Relaxed structures from a DFT study of Ga on Hf's site near the interface of amorphous HfO2 on amorphous InGaZn4O7

They can include metastable forms and reference structures, such as a clean host or a free molecule. Learned potentials proposed many of the starting structures, and made any amorphous part.

A periodic cell (Ga11Hf40In11O157Zn44), relaxed in r2SCAN:
263
Lattice="11 0 0 0 11 0 0 0 26.5684" pbc="T T T"
O 4.376 8.614 0.17
O 10.963 7.116 0.568
O 2.946 6.476 0.66
In 1.498 2.503 0.827
O 6.773 8.967 0.922
O 9.72 9.497 0.875
Zn 0.176 10.775 1.033
Zn 7.339 7.105 1.12
O 6.172 5.548 1.336
Zn 5.918 1.779 1.413
O 1.313 4.463 1.464
Zn 2.841 8.36 1.465
O 1.832 9.941 1.598
In 7.995 10.508 1.592
O 5.161 10.971 1.553
O 10.877 1.571 2.009
Zn 4.422 6.024 1.968
Zn 3.32 0.043 2.174
Zn 10.181 7.937 2.179
O 7.815 1.429 2.342
O 2.641 1.858 2.466
Zn 5.536 9.133 2.51
O 5.437 3.212 2.6
O 8.92 4.122 2.663
Zn 6.946 4.357 2.687
Ga 9.321 2.356 2.76
O 8.438 7.254 2.782
O 4.239 7.796 2.889
Zn 1.481 5.16 3.211
O 3.461 5.408 3.61
O 7.05 9.946 3.584
Zn 1.002 1.832 3.702
In 3.752 3.208 3.726
O 0.131 6.496 3.654
O 10.265 9.163 3.911
O 3.998 10.579 4.03
In 9.066 5.704 4.107
Zn 5.799 0.242 4.365
O 1.734 3.512 4.443
Zn 8.217 8.675 4.433
O 9.98 1.877 4.505
O 7.116 4.877 4.617
Ga 3.628 7.035 4.606
O 2.199 8.342 4.581
Zn 10.156 10.938 4.695
Ga 0.414 7.948 4.765
O 5.038 2.054 5.031
O 1.272 0.289 5.089
Ga 2.739 10.023 5.169
Zn 6.378 3.356 5.442
O 8.292 7.196 5.662
O 5.059 7.369 5.719
Zn 1.063 4.678 5.911
O 10.067 4.956 5.854
Zn 9.574 3.065 6.086
Zn 6.547 6.138 6.078
O 8.917 10.403 6.091
O 2.391 6.089 6.259
O 6.019 10.842 6.381
Ga 1.188 1.345 6.636
O 0.106 7.939 6.576
O 7.779 2.421 6.717
Zn 5.376 8.983 6.728
Zn 4.68 1.3 6.76
Ga 7.703 0.506 6.91
O 0.463 2.987 6.932
O 5.361 4.494 6.852
O 3.296 9.473 6.885
In 9.484 6.566 7.308
O 2.861 1.121 7.385
Zn 10.202 9.571 7.35
Zn 3.731 5.301 7.458
Zn 2.016 7.668 7.537
O 0.13 0.288 7.724
O 7.643 5.524 7.944
O 6.361 8.345 8.337
In 6.592 3.65 8.386
O 5.237 2.014 8.504
Ga 2.679 10.453 8.459
O 7.738 0.272 8.725
Zn 0.669 3.881 8.717
O 10.696 5.558 8.719
O 9.409 8.388 8.735
O 3.519 6.897 8.835
O 2.63 4.149 8.856
O 1.496 9.067 8.866
Zn 3.329 2.361 9.203
Zn 4.651 8.359 9.445
Ga 0.275 0.925 9.459
Zn 5.794 0.52 9.567
In 6.741 6.457 9.57
O 4.234 10.256 9.559
O 2.083 0.774 9.821
In 7.718 9.339 9.788
O 10.781 2.604 9.879
O 5.36 4.89 9.991
In 10.929 8.924 10.281
Zn 8.286 1.365 10.382
O 7.38 3.128 10.366
In 3.315 5.491 10.422
Ga 10.279 5.904 10.446
O 10.145 10.868 10.392
O 8.432 6.134 10.85
O 6.088 7.986 10.851
O 4.032 2.154 11.064
O 0.542 7.101 11.068
O 6.932 10.983 11.068
Zn 5.591 3.35 11.34
In 3.397 0.033 11.497
O 8.938 8.875 11.492
Zn 8.408 4.284 11.608
O 10.413 4.566 11.729
Zn 10.809 2.65 11.849
O 1.643 9.853 11.906
O 2.271 4.619 12.059
O 3.736 6.909 12.055
Zn 2.125 8.009 12.054
O 9.097 1.63 12.202
Zn 9.398 10.644 12.239
Zn 2.718 2.679 12.476
Zn 8.258 7.393 12.52
O 4.739 9.765 12.516
Ga 5.183 7.981 12.555
Zn 6.391 10.771 12.924
Zn 0.59 5.594 12.977
O 5.153 4.072 13.1
O 0.968 1.866 13.216
O 3.69 0.953 13.467
O 8.167 4.121 13.527
Zn 3.523 5.175 13.535
O 6.513 7.048 13.464
O 6.474 1.655 13.61
Zn 1.048 10.87 13.558
Ga 8.206 2.275 13.739
O 1.418 7.295 13.695
O 9.555 6.711 13.807
O 10.243 9.992 13.852
Zn 6.458 5.07 14.055
Zn 10.735 8.154 14.323
O 7.165 9.609 14.3
O 3.021 3.258 14.405
Hf 4.834 2.295 14.649
O 0.051 4.497 14.622
O 4.483 8.39 14.708
Zn 4.07 10.373 14.659
O 9.142 1.345 14.968
O 2.064 10.066 15.039
Hf 1.152 2.975 15.123
Hf 9.277 5.342 15.308
O 3.136 5.896 15.315
Hf 2.579 7.816 15.335
Hf 8.77 10.27 15.383
Hf 6.515 7.853 15.557
O 7.282 5.887 15.657
O 5.274 3.863 15.924
O 4.888 0.773 16.001
O 8.38 3.711 16.141
O 0.664 7.888 16.118
O 8.497 8.3 16.125
O 0.204 1.827 16.39
O 10.347 10.005 16.625
O 7.737 0.371 16.728
O 2.07 3.586 16.855
O 5.241 6.626 16.906
Hf 9.081 2.007 17.031
O 5.929 9.123 17.039
Hf 1.355 10.233 17.032
Hf 3.606 4.905 17.056
O 9.81 6.021 17.09
O 2.913 8.797 17.146
Hf 6.763 4.512 17.379
Hf 10.172 7.977 17.503
Hf 5.926 0.109 17.698
O 2.052 0.758 18
O 7.411 2.723 18.229
O 10.288 3.564 18.172
Hf 4.488 7.984 18.191
Hf 0.952 2.382 18.416
O 4.98 4.244 18.445
O 3.039 6.294 18.406
O 10.114 0.986 18.492
O 7.681 5.737 18.686
O 0.539 9.224 18.658
O 4.672 9.955 18.927
O 8.835 8.637 18.962
O 7.347 0.144 19.196
O 5.133 1.552 19.214
Hf 9.572 5.134 19.212
O 0.193 6.682 19.227
O 2.272 3.815 19.358
Hf 9.252 10.622 19.649
O 5.638 7.456 19.833
Hf 4.186 3.288 20.072
Hf 1.785 5.669 20.133
Hf 7.187 2.01 20.28
Hf 7.655 7.739 20.346
O 8.605 3.64 20.414
O 0.59 2.027 20.487
Hf 1.117 8.877 20.514
Hf 4.376 0.024 20.561
O 2.389 10.42 20.589
O 2.687 7.58 20.728
O 10.885 4.693 20.826
O 8.899 1.13 20.935
O 8.907 6.401 20.976
O 5.901 3.438 21.115
O 10.82 10.367 21.069
O 3.357 1.738 21.155
O 3.594 5.044 21.234
O 8.309 9.51 21.348
O 6.116 0.586 21.514
Hf 9.98 2.749 21.57
Hf 4.677 7.343 21.685
Hf 1.578 0.856 21.824
O 4.704 9.447 21.849
O 10.936 7.937 22.067
O 6.675 7.991 22.202
O 1.395 5.884 22.348
Hf 10.171 5.889 22.504
O 5.755 5.881 22.676
Hf 6.545 10.06 22.746
O 7.854 2.548 22.759
O 1.703 3.16 22.9
Hf 9.879 9.868 22.886
O 10.838 1.145 22.983
Hf 6.526 4.053 22.996
O 1.569 9.669 22.955
O 10.283 3.918 23.246
Hf 2.913 4.608 23.15
O 3.59 7.322 23.388
O 8.267 5.476 23.486
Hf 1.545 7.665 23.46
O 4.607 3.459 23.637
O 8.265 10.869 23.605
O 2.454 0.932 23.737
O 8.842 8.244 23.801
Hf 7.091 7.077 24.116
O 5.706 0.582 24.276
Hf 0.478 2.486 24.506
O 10.964 6.71 24.506
O 6.029 8.89 24.538
Hf 7.751 1.511 24.678
O 2.458 5.677 24.845
O 10.767 9.688 24.766
Hf 4.056 1.858 24.863
Zn 9.099 4.152 24.939
Hf 1.831 10.424 24.944
O 7.152 3.574 25.027
O 9.527 2.085 25.176
O 5.592 6.117 25.286
O 2.141 8.421 25.276
O 2.359 2.926 25.526
Hf 3.91 7.172 25.483
Hf 9.85 8.091 25.658
O 3.629 0.017 25.805
O 10.952 4.119 25.764
O 8.188 6.999 25.932
O 0.835 0.871 26.036
Hf 5.536 10.183 26.096
Zn 5.876 4.396 26.296
O 7.243 0.42 26.366
O 5.044 2.612 26.414
Hf 1.09 5.644 26.402

A periodic cell (Ga23Hf79In22O314Zn88, charge +1), relaxed in HSE06:
526
Lattice="11 11 0 -11 11 0 0 0 26.5684" pbc="T T T"
O -6.599 8.595 0.093
O 4.381 8.61 0.138
O -0.05 18.103 0.545
O 2.941 6.486 0.65
O -0.041 7.103 0.558
O 2.949 17.457 0.627
In 1.475 2.511 0.846
In 1.5 13.512 0.8
O -4.223 8.958 0.91
O 6.766 8.961 0.917
O -1.274 9.488 0.888
O -1.289 20.489 0.89
Zn 0.17 10.79 1.029
Zn 0.149 21.787 1.047
Zn -3.663 7.092 1.108
Zn -3.665 18.092 1.103
O -4.835 5.534 1.323
O -4.842 16.537 1.309
Zn -8.14 8.367 1.377
Zn 2.85 8.375 1.437
O -9.13 9.967 1.441
Zn -5.088 12.782 1.41
Zn 5.893 12.78 1.424
O 1.296 15.466 1.427
O 1.312 4.47 1.469
O 1.846 9.96 1.542
O -5.837 10.97 1.499
O 5.149 10.969 1.522
In -3.009 10.503 1.55
In 7.981 10.497 1.577
Zn 4.411 17.018 1.948
O -0.133 1.578 2.022
Zn 4.415 6.029 1.964
O -0.119 12.593 1.987
Zn -7.678 11.062 2.148
Zn -0.821 7.92 2.19
Zn 3.311 11.066 2.178
Zn -0.827 18.911 2.179
O -3.17 12.426 2.262
O 7.818 12.419 2.297
O 2.629 12.883 2.448
Zn 5.533 9.148 2.503
Zn -5.46 9.166 2.481
O -8.375 12.862 2.471
O -5.595 14.209 2.589
O 5.408 14.213 2.605
O -2.104 4.109 2.692
Zn -4.082 4.36 2.706
Ga -1.687 13.359 2.729
O -2.107 15.118 2.669
Zn -4.087 15.36 2.689
Ga -1.697 2.348 2.767
O -2.564 7.229 2.782
O -6.766 7.82 2.827
O -2.57 18.234 2.778
O 4.227 7.812 2.872
Zn 1.479 5.174 3.213
Zn 1.471 16.165 3.181
O 3.46 5.425 3.617
O -3.95 9.957 3.567
O 7.041 9.95 3.581
O 3.451 16.441 3.609
Zn 0.988 1.847 3.718
O 0.117 6.499 3.675
Zn 0.987 12.851 3.698
In -7.263 14.21 3.725
In 3.734 14.217 3.731
O 0.119 17.499 3.652
O -0.746 9.16 3.931
O -0.732 20.162 3.923
O -7.018 10.57 4.008
O 3.974 10.588 4.032
In -1.953 5.691 4.123
In -1.956 16.69 4.11
O 1.733 3.528 4.438
Zn -2.797 8.644 4.387
Zn 8.214 8.651 4.402
Zn -5.222 11.22 4.396
Zn 5.773 11.229 4.401
O 1.727 14.536 4.421
O -1.038 1.873 4.506
O -1.037 12.88 4.472
Ga 3.661 18.096 4.531
O -3.908 4.877 4.627
Ga 3.631 7.064 4.583
O 2.186 8.347 4.607
O -3.911 15.875 4.611
O 2.199 19.343 4.604
Zn -0.868 10.944 4.701
Zn 10.139 10.933 4.726
Ga 0.399 7.946 4.789
Ga 0.408 18.937 4.774
O -5.989 13.073 5.038
O -9.722 11.305 5.1
O 1.267 11.309 5.104
O 5.001 13.085 5.054
Ga -8.264 10.033 5.177
Ga 2.723 10.033 5.184
Zn -4.644 14.369 5.482
Zn 6.357 14.37 5.495
O -2.726 7.192 5.666
O -5.951 7.403 5.685
O 5.049 7.395 5.701
O -2.721 18.184 5.659
O -0.963 15.947 5.845
Zn 1.046 4.679 5.915
O -0.96 4.956 5.864
Zn 1.035 15.664 5.918
Zn -1.437 3.057 6.096
Zn -4.483 6.149 6.074
O 8.906 10.431 6.126
O -2.089 10.464 6.12
Zn -1.439 14.052 6.074
Zn -4.475 17.148 6.064
O 2.359 6.084 6.296
O 2.323 17.056 6.35
O -4.987 10.859 6.393
O 6.004 10.866 6.394
O 0.07 7.944 6.593
O 0.07 18.932 6.573
Ga 1.188 1.349 6.652
Zn 5.361 8.993 6.748
Ga 1.181 12.33 6.67
O -3.237 13.434 6.739
O 7.763 13.43 6.744
Zn -5.654 8.992 6.763
Zn -6.334 12.313 6.77
Zn 4.664 12.327 6.79
O 0.458 2.989 6.932
O -7.695 9.529 6.891
O 3.284 9.497 6.898
Ga -3.319 11.53 6.949
Ga 7.684 11.519 6.941
O 0.443 13.969 6.936
O -5.642 15.521 6.886
O 5.36 15.525 6.899
In -1.545 6.561 7.312
Zn -0.844 9.579 7.346
In -1.533 17.558 7.303
O -8.149 12.145 7.413
O 2.849 12.124 7.423
Zn -0.816 20.565 7.367
Zn 3.708 5.309 7.486
Zn 3.694 16.285 7.492
Zn 1.997 7.662 7.559
Zn 1.957 18.62 7.586
O 0.139 0.282 7.726
O 0.158 11.257 7.766
O -3.37 5.539 7.993
O -3.358 16.526 7.974
O 6.36 8.355 8.35
O -4.68 8.358 8.38
In -4.421 14.671 8.412
In 6.58 14.672 8.427
Ga -8.345 10.464 8.474
Ga 2.674 10.451 8.491
O -5.762 13.036 8.505
O 5.236 13.036 8.535
Zn 0.646 3.903 8.72
O -0.323 5.591 8.734
O -1.647 8.407 8.742
Zn 0.656 14.883 8.727
O -0.328 16.56 8.723
O -3.28 11.275 8.759
O 7.703 11.271 8.75
O -1.596 19.389 8.758
O 2.609 4.166 8.91
O 3.52 6.903 8.853
O 1.507 9.054 8.907
O 2.621 15.138 8.915
O 3.5 17.898 8.886
O 1.474 20.075 8.859
Zn -7.683 13.371 9.206
Zn 3.325 13.35 9.253
Ga 0.25 0.937 9.45
Zn -6.385 8.372 9.495
Zn 4.652 8.368 9.453
Ga 0.295 11.908 9.492
In -4.281 6.476 9.599
O -6.816 10.268 9.611
O 4.227 10.258 9.589
Zn -5.269 11.544 9.603
Zn 5.78 11.52 9.595
In -4.254 17.472 9.575
O -0.295 2.609 9.828
In -3.327 9.358 9.823
In 7.723 9.355 9.797
O -8.951 11.789 9.833
O 2.094 11.754 9.867
O -0.2 13.586 9.893
O -5.642 15.922 10.023
O 5.356 15.907 10.034
In -0.127 8.907 10.225
In -0.065 19.953 10.299
In 3.32 5.531 10.448
O -0.814 10.852 10.441
O 10.118 10.889 10.387
Zn -2.76 12.37 10.411
Zn 8.265 12.374 10.436
O -3.64 14.146 10.388
O 7.368 14.138 10.404
Ga -0.737 16.936 10.442
Ga -0.742 5.92 10.461
In 3.312 16.5 10.453
O 6.097 7.99 10.845
O -2.589 6.134 10.868
O -4.934 7.999 10.882
O -2.576 17.152 10.865
O 0.477 7.15 11.092
O -4.114 10.994 11.08
O 6.937 10.998 11.103
O -6.953 13.14 11.056
O 4.041 13.125 11.112
O 0.52 18.122 11.074
Zn -5.435 14.38 11.363
Zn 5.573 14.358 11.366
O -2.088 8.904 11.518
In -7.687 11.036 11.538
O -2.06 19.888 11.488
Zn -2.596 4.284 11.645
In 3.398 11.014 11.554
Zn -2.582 15.305 11.602
O -0.597 4.578 11.723
O -0.584 15.577 11.711
Zn -0.235 2.657 11.788
O -9.413 9.855 11.923
Zn -0.206 13.65 11.852
O 2.28 4.684 12.083
O 3.696 6.97 12.05
Zn 2.041 8.01 12.119
O 1.678 9.89 12.063
O 2.294 15.61 12.079
O 3.72 17.924 12.083
Zn 2.094 19.024 12.115
Zn 9.409 10.646 12.238
O -1.918 12.624 12.214
Zn -1.538 10.64 12.279
O 9.086 12.634 12.295
Zn 2.72 2.748 12.395
Zn -2.728 7.382 12.51
Ga 5.162 8.003 12.513
O 4.763 9.776 12.536
Zn 2.737 13.669 12.514
Zn -2.756 18.427 12.529
Ga -5.836 7.982 12.592
O -6.309 9.769 12.58
Zn -4.662 10.811 12.921
O 1.019 1.891 13.01
Zn 0.55 5.539 13.047
Zn 6.373 10.807 12.966
Zn 0.608 16.581 12.953
O -5.883 15.098 13.145
O 0.951 12.874 13.25
O 5.178 15.059 13.153
O -4.457 7.081 13.462
O 6.468 7.09 13.46
O -7.337 11.978 13.475
O 3.738 11.95 13.528
O -2.84 15.143 13.526
O -2.826 4.126 13.577
Zn 3.47 5.201 13.628
O -4.56 12.685 13.626
Zn 3.526 16.162 13.572
Zn -9.964 10.94 13.709
Zn 1.074 10.866 13.708
Ga -2.829 13.302 13.716
O 1.396 18.24 13.726
O -1.458 6.671 13.832
O 1.361 7.258 13.765
O 6.545 12.643 13.78
Ga 8.272 13.287 13.865
O -1.505 17.763 13.867
O -0.794 21.03 13.878
O -0.784 10.044 13.976
Zn -4.53 16.122 13.995
Zn -4.521 5.114 14.054
Zn -0.352 8.16 14.337
O 7.182 9.609 14.317
O -3.853 9.688 14.346
Zn -0.257 19.178 14.32
O 2.963 3.292 14.39
O 3.011 14.257 14.427
O -0.029 4.325 14.616
Zn -6.926 10.326 14.625
Hf -6.219 13.294 14.647
O 0.022 15.545 14.616
Hf 4.841 13.312 14.7
O -6.443 8.301 14.755
O 4.405 8.407 14.771
Zn 3.997 10.408 14.8
O -8.841 9.812 14.913
Hf 1.167 2.767 15.02
O -1.914 12.43 14.993
Hf 1.096 14 15.081
O 2.037 10.111 15.233
O 9.295 12.531 15.184
Hf -1.712 5.262 15.292
O 3.054 5.907 15.449
Hf 2.523 7.853 15.396
Hf 8.766 10.326 15.401
Hf -2.303 10.363 15.417
Hf -1.73 16.399 15.35
O 3.177 16.879 15.356
Hf 2.56 18.802 15.377
Hf -4.467 7.9 15.549
Hf 6.515 7.901 15.535
O -3.739 16.928 15.627
O -3.681 5.973 15.652
O -10.037 11.953 15.674
O -6.18 11.751 15.987
O -5.865 14.838 15.989
O 5.247 14.895 15.982
O 0.54 8.111 16.113
O 4.825 11.813 16.087
O 0.645 18.858 16.142
O -2.522 19.329 16.138
O -2.769 3.774 16.218
O -2.375 8.447 16.154
O -2.707 14.805 16.185
O 0.014 13.145 16.448
O 7.58 11.453 16.593
O -0.699 20.954 16.596
O -3.381 11.483 16.698
O 1.894 3.405 16.829
O 2.065 14.569 16.817
Hf -9.67 10.342 16.907
O -0.657 10.508 16.934
O -5.653 6.581 16.994
O 5.326 6.563 16.989
O -5.063 9.126 17.045
O 5.888 9.122 17.035
Hf -2.051 13.131 17.044
Hf 3.426 4.758 17.117
O -1.171 5.979 17.076
Hf 3.582 15.876 17.079
O 2.911 8.728 17.215
O -8.104 8.814 17.167
Ga 1.528 10.126 17.158
Hf 8.776 13.077 17.218
O -1.174 16.988 17.195
Hf -4.311 4.722 17.382
Hf -4.38 15.66 17.37
Hf -0.839 19.022 17.507
Hf -0.764 7.878 17.59
Hf -5.149 11.119 17.684
Hf 5.878 11.103 17.708
O 1.933 11.735 17.888
O -0.964 11.399 18.029
O -0.729 3.493 18.059
O -8.996 11.745 18.107
Hf 4.501 7.936 18.188
Hf -6.524 7.987 18.179
O -0.821 1.011 18.284
Hf 1.04 13.41 18.308
O -3.643 13.839 18.291
O 7.302 13.886 18.33
O 2.993 6.251 18.415
O -0.863 14.323 18.43
O 3.039 17.324 18.377
Hf 0.937 2.328 18.529
O -6.109 15.241 18.472
O 4.974 15.307 18.486
O 0.615 9.151 18.612
O 0.361 20.426 18.647
O -3.386 16.808 18.731
O -3.279 5.86 18.772
O -6.338 9.93 18.924
O -2.222 19.678 18.924
O -2.181 8.559 18.956
O 4.713 9.921 18.977
O 7.499 11.294 19.047
Hf -1.406 5.064 19.213
O 0.154 6.62 19.191
O -3.699 11.146 19.163
O -5.909 12.533 19.211
O 5.136 12.524 19.224
O 2.282 3.817 19.276
O 2.34 14.841 19.267
Hf -1.56 16.074 19.257
O 0.356 17.924 19.339
Hf 9.375 10.616 19.583
Hf -1.897 10.491 19.72
O -5.394 7.421 19.824
O 5.624 7.456 19.848
Hf 1.803 5.671 20.137
Hf -6.852 14.24 20.086
Hf 4.223 14.289 20.07
Hf 1.836 16.693 20.113
Hf -3.361 7.57 20.28
Hf 7.655 7.742 20.309
Hf -3.851 13.029 20.287
Hf 7.227 12.995 20.341
O -2.333 3.606 20.404
O 0.641 13.001 20.373
Hf 1.068 19.768 20.393
O 0.627 1.975 20.518
Hf 1.135 8.926 20.491
O -8.597 10.306 20.599
O 2.396 10.45 20.592
Hf -6.638 10.977 20.56
Hf 4.389 11.017 20.581
O -1.989 12.274 20.598
O -2.485 14.77 20.556
O 2.672 7.584 20.736
O -0.09 15.714 20.735
O 2.714 18.561 20.737
O -0.06 4.64 20.784
O 8.994 12.113 20.866
O -2.022 17.45 20.915
O -2.048 6.331 20.992
O -0.235 10.346 21.027
O -5.149 14.43 21.098
O 5.924 14.436 21.114
O -0.132 21.323 21.069
O 3.558 5.01 21.206
O -7.672 12.664 21.177
O 3.393 12.744 21.166
O 3.589 16.017 21.232
O -2.714 9.479 21.32
O 8.338 9.515 21.294
O -4.866 11.54 21.465
O 6.171 11.532 21.462
Hf -0.935 13.795 21.46
Hf -0.971 2.717 21.597
Hf -6.313 7.335 21.684
Hf 4.691 7.366 21.687
Hf 1.592 11.908 21.8
O -6.271 9.419 21.854
O 4.703 9.451 21.887
Hf -9.414 11.707 21.855
O -0.05 7.925 22.035
O -0.037 18.959 22.073
O -4.295 7.938 22.157
O 6.695 7.987 22.176
O 1.391 5.883 22.345
O 1.392 16.88 22.332
Hf -0.8 5.863 22.517
Hf -0.813 16.909 22.484
O -5.234 5.857 22.663
O 5.746 5.878 22.652
Hf -4.426 10.016 22.708
Hf 6.581 10.033 22.738
O -3.22 13.446 22.66
O 7.849 13.513 22.69
O 1.683 14.134 22.825
O 1.485 9.691 22.942
Hf -1.067 9.793 22.887
O -0.177 12.217 22.871
Hf -4.437 15.049 22.942
Hf -1.106 20.843 22.87
O -0.156 1.141 22.958
O 1.745 3.219 22.966
O -9.402 9.706 23.029
Hf 6.532 15.039 23.001
Hf 2.892 15.579 23.132
O -0.692 3.912 23.233
Hf 2.964 4.647 23.157
O -0.719 14.934 23.17
O 3.575 7.269 23.37
Hf 1.546 7.665 23.432
O -2.729 16.486 23.428
O 3.6 18.316 23.385
Hf 1.565 18.68 23.445
O -2.721 5.441 23.498
O -2.691 10.841 23.53
O 8.28 10.854 23.576
O -6.363 14.466 23.627
O 4.596 14.452 23.617
O 2.422 11.936 23.731
O -2.119 8.206 23.775
O -8.632 11.963 23.793
O -2.151 19.235 23.776
Hf -3.887 7.055 24.095
Hf -3.902 18.068 24.103
O -5.269 11.557 24.233
O 5.722 11.582 24.247
Hf 0.546 2.452 24.501
O -0.015 6.714 24.495
O -4.908 8.876 24.493
O 6.053 8.884 24.514
Hf 0.467 13.474 24.463
O -0.032 17.714 24.474
Hf -3.25 12.472 24.602
Hf 7.767 12.482 24.662
O -0.238 9.688 24.784
Hf -6.935 12.865 24.849
O 2.457 16.656 24.816
O -0.244 20.682 24.769
Zn -1.867 4.101 24.926
O 2.468 5.666 24.863
Hf 1.829 10.43 24.942
Hf 4.062 12.852 24.852
O -3.815 14.564 24.944
Zn -1.887 15.134 24.886
Hf -9.161 10.407 25.02
O 7.156 14.526 24.995
O -1.455 2.079 25.127
O -1.47 13.08 25.095
O 2.164 8.429 25.228
O -5.39 6.096 25.259
O 5.592 6.121 25.261
O 2.127 19.378 25.281
Hf -7.083 7.131 25.456
Hf 3.903 7.16 25.473
O 2.357 13.923 25.487
O 2.408 2.896 25.589
Hf -1.147 19.086 25.645
Hf -1.143 8.081 25.666
O -0.041 15.119 25.702
O -0.004 4.084 25.758
O -7.329 11.008 25.751
O 3.641 11.011 25.761
O -2.805 7.003 25.919
O -2.812 17.995 25.908
Hf -5.43 10.17 26.048
O 0.831 11.884 26.014
O 0.826 0.88 26.054
Hf 5.545 10.173 26.079
Zn -5.093 15.39 26.243
O -3.705 11.358 26.287
O 7.266 11.382 26.328
Zn 5.891 15.379 26.276
Hf 1.096 5.629 26.402
O -5.879 13.587 26.362
O 5.044 13.601 26.399
Hf 1.085 16.642 26.366
